Relaxed crystal structures

ZnAlAsTe (Pmn21), relaxed in r2SCAN:
{"group": "Pmn2_1", "cell": {"a": 4.136, "b": 8.375, "c": 5.894}, "sites": [["Zn", "2a", 0, 0.1488, 0], ["Al", "2a", 0, 0.6074, 0.0304], ["Te", "2a", 0, 0.8715, 0.7766], ["As", "2a", 0, 0.3841, 0.7606]]}

MgZnAl2Sb2Te2 (P21), relaxed in r2SCAN:
{"group": "P2_1", "cell": {"a": 8.817, "b": 6.249, "c": 8.793, "beta": 89.74}, "sites": [["Zn", "2a", 0.1406, 0, 0.8805], ["Mg", "2a", 0.1296, 0.0085, 0.372], ["Al", "2a", 0.6184, 0.9981, 0.8758], ["Al", "2a", 0.6142, 0.9941, 0.373], ["Te", "2a", 0.8779, 0.7723, 0.8838], ["Te", "2a", 0.8677, 0.7577, 0.3645], ["Sb", "2a", 0.3763, 0.7427, 0.876], ["Sb", "2a", 0.3761, 0.7335, 0.3756]]}

ZnAlSbTe (Pca21), relaxed in r2SCAN:
{"group": "Pca2_1", "cell": {"a": 7.508, "b": 8.663, "c": 7.14}, "sites": [["Zn", "4a", 0.0818, 0.1338, 0], ["Te", "4a", 0.0823, 0.1217, 0.3752], ["Al", "4a", 0.082, 0.6217, -0.0075], ["Sb", "4a", 0.0857, 0.6271, 0.3656]]}

Zn2Al2SbAsTe2 (P21), relaxed in r2SCAN:
{"group": "P2_1", "cell": {"a": 8.528, "b": 6.017, "c": 8.497, "beta": 90.02}, "sites": [["Zn", "2a", 0.1481, 0.995, 0.8787], ["Zn", "2a", 0.1341, 0.016, 0.3725], ["Al", "2a", 0.6103, 0.0088, 0.8855], ["Al", "2a", 0.6173, 0.0275, 0.3623], ["Te", "2a", 0.8755, 0.771, 0.8799], ["Te", "2a", 0.8731, 0.7701, 0.3697], ["As", "2a", 0.3805, 0.7552, 0.8805], ["Sb", "2a", 0.3753, 0.7574, 0.3717]]}

ZnAlSbTe (I212121), relaxed in r2SCAN:
{"group": "I2_12_12_1", "cell": {"a": 6.188, "b": 6.19, "c": 12.168}, "sites": [["Zn", "4c", 0, 0.25, 0.3653], ["Al", "4c", 0, 0.25, 0.8697], ["Sb", "4a", 0.2495, 0, 0.25], ["Te", "4b", 0.25, 0.4985, 0]]}

Zn3AlSbTe3 (Pmn21), relaxed in r2SCAN:
{"group": "Pmn2_1", "cell": {"a": 4.336, "b": 17.327, "c": 6.131}, "sites": [["Zn", "2a", 0, 0.062, 0], ["Zn", "2a", 0, 0.3155, 0.9869], ["Zn", "2a", 0, 0.8138, 0.0029], ["Al", "2a", 0, 0.5611, 0.9843], ["Te", "2a", 0, 0.9375, 0.7492], ["Te", "2a", 0, 0.1866, 0.7505], ["Te", "2a", 0, 0.6901, 0.7435], ["Sb", "2a", 0, 0.4362, 0.7331]]}

ZnAl2As2Te (Pmn21), relaxed in r2SCAN:
{"group": "Pmn2_1", "cell": {"a": 4.095, "b": 12.427, "c": 5.803}, "sites": [["Zn", "2a", 0, 0.1014, 0], ["Al", "2a", 0, 0.4198, 0.0181], ["Al", "2a", 0, 0.7334, 0.0298], ["As", "2a", 0, 0.2614, 0.7646], ["As", "2a", 0, 0.5797, 0.7626], ["Te", "2a", 0, 0.9128, 0.78]]}

MgZnAl2Sb2Te2 (Pm), relaxed in r2SCAN:
{"group": "Pm", "cell": {"a": 6.255, "b": 4.389, "c": 8.826, "beta": 89.86}, "sites": [["Zn", "1a", 0, 0, 0.138], ["Mg", "1b", 0.5073, 0.5, 0.8671], ["Al", "1a", 0.9984, 0, 0.6089], ["Al", "1b", 0.4934, 0.5, 0.376], ["Te", "1a", 0.7818, 0, 0.8736], ["Te", "1b", 0.2491, 0.5, 0.1278], ["Sb", "1a", 0.7371, 0, 0.3693], ["Sb", "1b", 0.2389, 0.5, 0.6161]]}

MgZnAl2Sb2Te2 (P21), relaxed in r2SCAN:
{"group": "P2_1", "cell": {"a": 9.841, "b": 6.247, "c": 8.791, "beta": 116.32}, "sites": [["Zn", "2a", 0.1391, 0, 0.9509], ["Mg", "2a", 0.1308, 0.0051, 0.4362], ["Al", "2a", 0.6166, 0.994, 0.6848], ["Al", "2a", 0.6162, 0.9961, 0.1809], ["Te", "2a", 0.878, 0.7726, 0.8225], ["Te", "2a", 0.8674, 0.7549, 0.2992], ["Sb", "2a", 0.3737, 0.7424, 0.0625], ["Sb", "2a", 0.3792, 0.7315, 0.5649]]}

MgZn2Al3Sb3Te3 (Pmn21), relaxed in r2SCAN:
{"group": "Pmn2_1", "cell": {"a": 13.144, "b": 8.781, "c": 6.209}, "sites": [["Mg", "2a", 0, 0.1247, 0.004], ["Zn", "4b", 0.3316, 0.14, -0.006], ["Al", "2a", 0, 0.6185, 0.9869], ["Al", "4b", 0.3337, 0.618, 0.9919], ["Te", "2a", 0, 0.8678, 0.7388], ["Te", "4b", 0.3268, 0.8781, 0.7647], ["Sb", "2a", 0, 0.3752, 0.7339], ["Sb", "4b", 0.3332, 0.3751, 0.7345]]}

MgZn2Al3Sb3Te3 (P21), relaxed in r2SCANh:
{"group": "P2_1", "cell": {"a": 9.788, "b": 6.21, "c": 13.105, "beta": 116.47}, "sites": [["Mg", "2a", 0.1279, 0.002, 0.7929], ["Zn", "2a", 0.1401, 0.9951, 0.1284], ["Zn", "2a", 0.137, 0.9967, 0.4636], ["Al", "2a", 0.6182, 0.9914, 0.622], ["Al", "2a", 0.618, 0.9893, 0.9555], ["Al", "2a", 0.6174, 0.9925, 0.2902], ["Te", "2a", 0.8671, 0.742, 0.7058], ["Te", "2a", 0.879, 0.7652, 0.0368], ["Te", "2a", 0.8771, 0.7652, 0.3817], ["Sb", "2a", 0.3785, 0.7297, 0.876], ["Sb", "2a", 0.3752, 0.7352, 0.2087], ["Sb", "2a", 0.3729, 0.7395, 0.541]]}

MgZnAl2Sb2Te2 (Pmn21), relaxed in r2SCAN:
{"group": "Pmn2_1", "cell": {"a": 4.398, "b": 17.721, "c": 6.21}, "sites": [["Mg", "2a", 0, 0.0666, 0], ["Zn", "2a", 0, 0.8012, -0.0191], ["Al", "2a", 0, 0.3184, -0.021], ["Al", "2a", 0, 0.5615, -0.0313], ["Te", "2a", 0, 0.932, 0.768], ["Te", "2a", 0, 0.1946, 0.7316], ["Sb", "2a", 0, 0.4383, 0.7176], ["Sb", "2a", 0, 0.6852, 0.7229]]}

MgZnAl2Sb2Te2 (P3m1), relaxed in r2SCAN:
{"group": "P3m1", "cell": {"a": 4.331, "c": 14.248}, "sites": [["Mg", "1a", 0, 0, 0], ["Te", "1b", "1/3", "2/3", 0.1105], ["Al", "1b", "1/3", "2/3", 0.2874], ["Sb", "1c", "2/3", "1/3", 0.3731], ["Zn", "1a", 0, 0, 0.4716], ["Sb", "1a", 0, 0, 0.6514], ["Al", "1c", "2/3", "1/3", 0.7155], ["Te", "1c", "2/3", "1/3", 0.8966]]}
